Relaxed crystal structures

ScZr4N (C2/c), relaxed in r2SCAN:
{"group": "C2/c", "cell": {"a": 14.479, "b": 5.596, "c": 6.212, "beta": 103.86}, "sites": [["Sc", "4e", 0, 0.081, 0.25], ["Zr", "8f", 0.105, 0.4281, 0.9481], ["Zr", "8f", 0.2038, 0.0677, 0.6698], ["N", "4c", 0.25, 0.25, 0]]}
